Relaxed surfaces of Cu2PtAg5 (P4/mmm)

Miller indices refer to the conventional cell with roughly a = 3.9 Å, c = 8.1 Å. A slab's termination, or an adsorbate's site, needn't be the most stable one. Unless it was free, the lattice is the bulk crystal's, which may come from another functional.

A (001) slab (10 Ag, 4 Cu and 2 Pt atoms), relaxed in r2SCAN with the first 8 atoms held:
16
Lattice="3.9367 0 0 0 3.9367 0 0 0 28.4529" pbc="T T F"
Cu 0 0 11.22
Pt 1.968 1.968 11.22
Ag 1.968 0 13.212
Ag 0 1.968 13.212
Cu 0 0 15.241
Ag 1.968 1.968 15.241
Ag 1.968 0 17.269
Ag 0 1.968 17.269
Ag 1.968 1.968 7.154
Cu 0 0 7.378
Ag 1.968 0 9.222
Ag 0 1.968 9.222
Cu 0 0 19.269
Pt 1.968 1.968 19.265
Ag 1.968 0 21.219
Ag 0 1.968 21.219

A (112) slab (25 Ag, 10 Cu and 5 Pt atoms), relaxed in r2SCAN:
40
Lattice="5.5673 0 0 0 9.78 0 0 0 23.5754" pbc="T T F"
Ag 1.396 0.786 7.144
Ag 4.172 0.786 7.144
Ag 2.784 3.233 7.199
Ag 1.38 5.747 7.172
Ag 4.187 5.747 7.172
Cu 0 3.286 7.323
Pt 0 8.128 7.366
Cu 2.784 8.132 7.395
Ag 0 1.713 9.484
Cu 2.784 1.694 9.464
Ag 1.393 4.188 9.488
Ag 4.175 4.188 9.488
Cu 0 6.595 9.53
Pt 2.784 6.596 9.522
Ag 1.395 9.061 9.54
Ag 4.172 9.061 9.54
Cu 0 0.136 11.788
Ag 2.784 0.136 11.788
Ag 1.396 2.603 11.769
Ag 4.172 2.603 11.769
Pt 0 5.026 11.788
Cu 2.784 5.026 11.788
Ag 1.396 7.45 11.806
Ag 4.172 7.45 11.806
Ag 1.395 0.992 14.036
Ag 4.172 0.992 14.036
Cu 0 3.457 14.046
Pt 2.784 3.456 14.054
Ag 1.393 5.864 14.087
Ag 4.175 5.864 14.087
Ag 0 8.339 14.091
Cu 2.784 8.358 14.112
Pt 0 1.924 16.21
Cu 2.784 1.92 16.18
Cu 0 6.767 16.253
Ag 1.38 4.305 16.404
Ag 4.187 4.305 16.404
Ag 2.784 6.819 16.377
Ag 1.396 9.267 16.431
Ag 4.172 9.267 16.431

A (100) slab (15 Ag, 6 Cu and 3 Pt atoms), relaxed in r2SCAN with the first 8 atoms held:
24
Lattice="3.9367 0 0 0 8.0408 0 0 0 24.2417" pbc="T T F"
Cu 0 0 11.137
Ag 1.968 1.992 11.137
Cu 0 4.02 11.137
Ag 1.968 6.049 11.137
Pt 1.968 0 13.105
Ag 0 1.992 13.105
Ag 1.968 4.02 13.105
Ag 0 6.049 13.105
Ag 1.968 2.001 7.133
Ag 1.968 6.04 7.133
Cu 0 4.02 7.36
Cu 0 0 7.481
Pt 1.968 0 9.149
Ag 0 2.017 9.166
Ag 1.968 4.02 9.166
Ag 0 6.024 9.166
Cu 0 0 15.033
Ag 1.968 2.069 15.078
Cu 0 4.02 15.147
Ag 1.968 5.972 15.078
Pt 1.968 0 16.795
Ag 0 1.931 17.104
Ag 1.968 4.02 17.069
Ag 0 6.11 17.104

A (113) slab (60 Ag, 24 Cu and 12 Pt atoms), relaxed in r2SCAN:
96
Lattice="5.5673 0 0 0 23.1856 0 0 0 25.9845" pbc="T T F"
Ag 2.784 2.7 7.308
Cu 0 2.963 7.427
Ag 1.391 5.228 7.685
Ag 4.176 5.228 7.685
Ag 1.388 16.903 7.759
Ag 4.179 16.903 7.759
Pt 0 7.498 8.338
Pt 2.784 19.177 8.284
Cu 2.784 7.496 8.37
Cu 0 19.146 8.355
Ag 1.383 21.558 8.547
Ag 4.185 21.558 8.547
Ag 1.396 9.911 8.579
Ag 4.171 9.911 8.579
Ag 0 0.774 8.959
Cu 2.784 0.722 9.144
Ag 2.784 12.274 9.121
Cu 0 12.307 9.238
Ag 1.377 14.717 9.518
Ag 4.19 14.717 9.518
Ag 1.392 3.191 9.65
Ag 4.176 3.191 9.65
Pt 0 17.078 10.15
Cu 2.784 17.102 10.106
Cu 0 5.557 10.16
Pt 2.784 5.559 10.16
Ag 1.395 7.973 10.65
Ag 4.173 7.973 10.65
Ag 1.39 19.548 10.607
Ag 4.178 19.548 10.607
Cu 2.784 10.35 11.039
Cu 0 21.975 10.955
Ag 2.784 21.957 11.01
Ag 0 10.374 11.051
Ag 1.385 1.179 11.514
Ag 4.183 1.179 11.514
Ag 1.39 12.811 11.555
Ag 4.177 12.811 11.555
Cu 0 15.15 12.029
Pt 2.784 15.182 11.984
Pt 0 3.567 12.051
Cu 2.784 3.561 12.052
Ag 1.389 17.541 12.527
Ag 4.179 17.541 12.527
Ag 1.394 5.947 12.558
Ag 4.173 5.947 12.558
Cu 0 8.365 13.013
Ag 2.784 8.357 13.021
Ag 0 19.967 12.963
Cu 2.784 19.959 12.971
Ag 1.389 22.377 13.426
Ag 4.178 22.377 13.426
Ag 1.395 10.784 13.457
Ag 4.172 10.784 13.457
Cu 0 1.577 13.932
Pt 2.784 1.572 13.933
Pt 0 13.142 14
Cu 2.784 13.174 13.955
Ag 1.394 15.513 14.429
Ag 4.174 15.513 14.429
Ag 1.399 3.959 14.47
Ag 4.168 3.959 14.47
Cu 0 17.974 14.946
Ag 2.784 17.95 14.933
Cu 2.784 6.349 15.029
Ag 0 6.367 14.975
Ag 1.389 20.351 15.335
Ag 4.178 20.351 15.335
Ag 1.394 8.776 15.377
Ag 4.173 8.776 15.377
Pt 2.784 11.246 15.835
Pt 0 22.765 15.825
Cu 2.784 22.767 15.825
Cu 0 11.222 15.879
Ag 1.392 1.947 16.335
Ag 4.175 1.947 16.335
Ag 1.406 13.608 16.466
Ag 4.161 13.608 16.466
Cu 2.784 16.017 16.747
Cu 0 4.416 16.841
Ag 0 16.05 16.864
Ag 2.784 4.364 17.025
Ag 1.401 6.766 17.437
Ag 4.166 6.766 17.437
Ag 1.388 18.413 17.405
Ag 4.18 18.413 17.405
Cu 2.784 9.178 17.63
Cu 0 20.828 17.614
Pt 2.784 20.826 17.647
Pt 0 9.147 17.701
Ag 1.395 11.421 18.225
Ag 4.172 11.421 18.225
Ag 1.392 23.096 18.3
Ag 4.175 23.096 18.3
Cu 2.784 2.176 18.558
Ag 0 2.439 18.677

A (111) slab (40 Ag, 16 Cu and 8 Pt atoms), relaxed in r2SCAN:
64
Lattice="5.5673 0 0 0 17.018 0 0 0 24.9219" pbc="T T F"
Cu 0 16.865 7.437
Pt 2.784 16.86 7.502
Ag 1.395 14.534 7.744
Ag 4.172 14.534 7.744
Ag 1.359 6.372 8.028
Ag 4.209 6.372 8.028
Ag 2.784 3.949 8.537
Ag 0 12.174 8.455
Cu 2.784 12.253 8.554
Cu 0 4.009 8.687
Ag 1.371 1.601 9.028
Ag 4.197 1.601 9.028
Ag 1.385 9.834 9.071
Ag 4.182 9.834 9.071
Pt 0 16.108 9.804
Cu 2.784 16.084 9.854
Cu 0 7.644 10.034
Pt 2.784 7.645 10.008
Ag 1.387 13.733 10.393
Ag 4.18 13.733 10.393
Ag 1.395 5.303 10.607
Ag 4.172 5.303 10.607
Cu 2.784 2.908 11.13
Cu 0 11.338 11.075
Ag 2.784 11.344 11.062
Ag 0 2.909 11.178
Ag 1.396 0.546 11.711
Ag 4.172 0.546 11.711
Ag 1.387 9.081 11.903
Ag 4.181 9.081 11.903
Cu 0 15.181 12.334
Pt 2.784 15.182 12.334
Pt 0 6.703 12.587
Cu 2.784 6.703 12.588
Ag 1.397 12.804 13.019
Ag 4.17 12.804 13.019
Ag 1.388 4.32 13.211
Ag 4.179 4.32 13.211
Ag 2.784 1.958 13.744
Cu 0 1.959 13.792
Cu 2.784 10.546 13.847
Ag 0 10.54 13.86
Ag 1.389 16.581 14.315
Ag 4.179 16.581 14.315
Ag 1.397 8.151 14.529
Ag 4.17 8.151 14.529
Pt 0 14.24 14.914
Cu 2.784 14.241 14.888
Cu 0 5.8 15.068
Pt 2.784 5.776 15.118
Ag 1.413 3.265 15.894
Ag 4.154 3.265 15.894
Ag 1.399 12.05 15.851
Ag 4.168 12.05 15.851
Cu 2.784 0.858 16.235
Ag 0 0.917 16.385
Cu 0 9.632 16.368
Ag 2.784 9.71 16.467
Ag 1.425 15.512 16.894
Ag 4.142 15.512 16.894
Ag 1.389 7.35 17.178
Ag 4.179 7.35 17.178
Pt 0 5.024 17.42
Cu 2.784 5.019 17.485
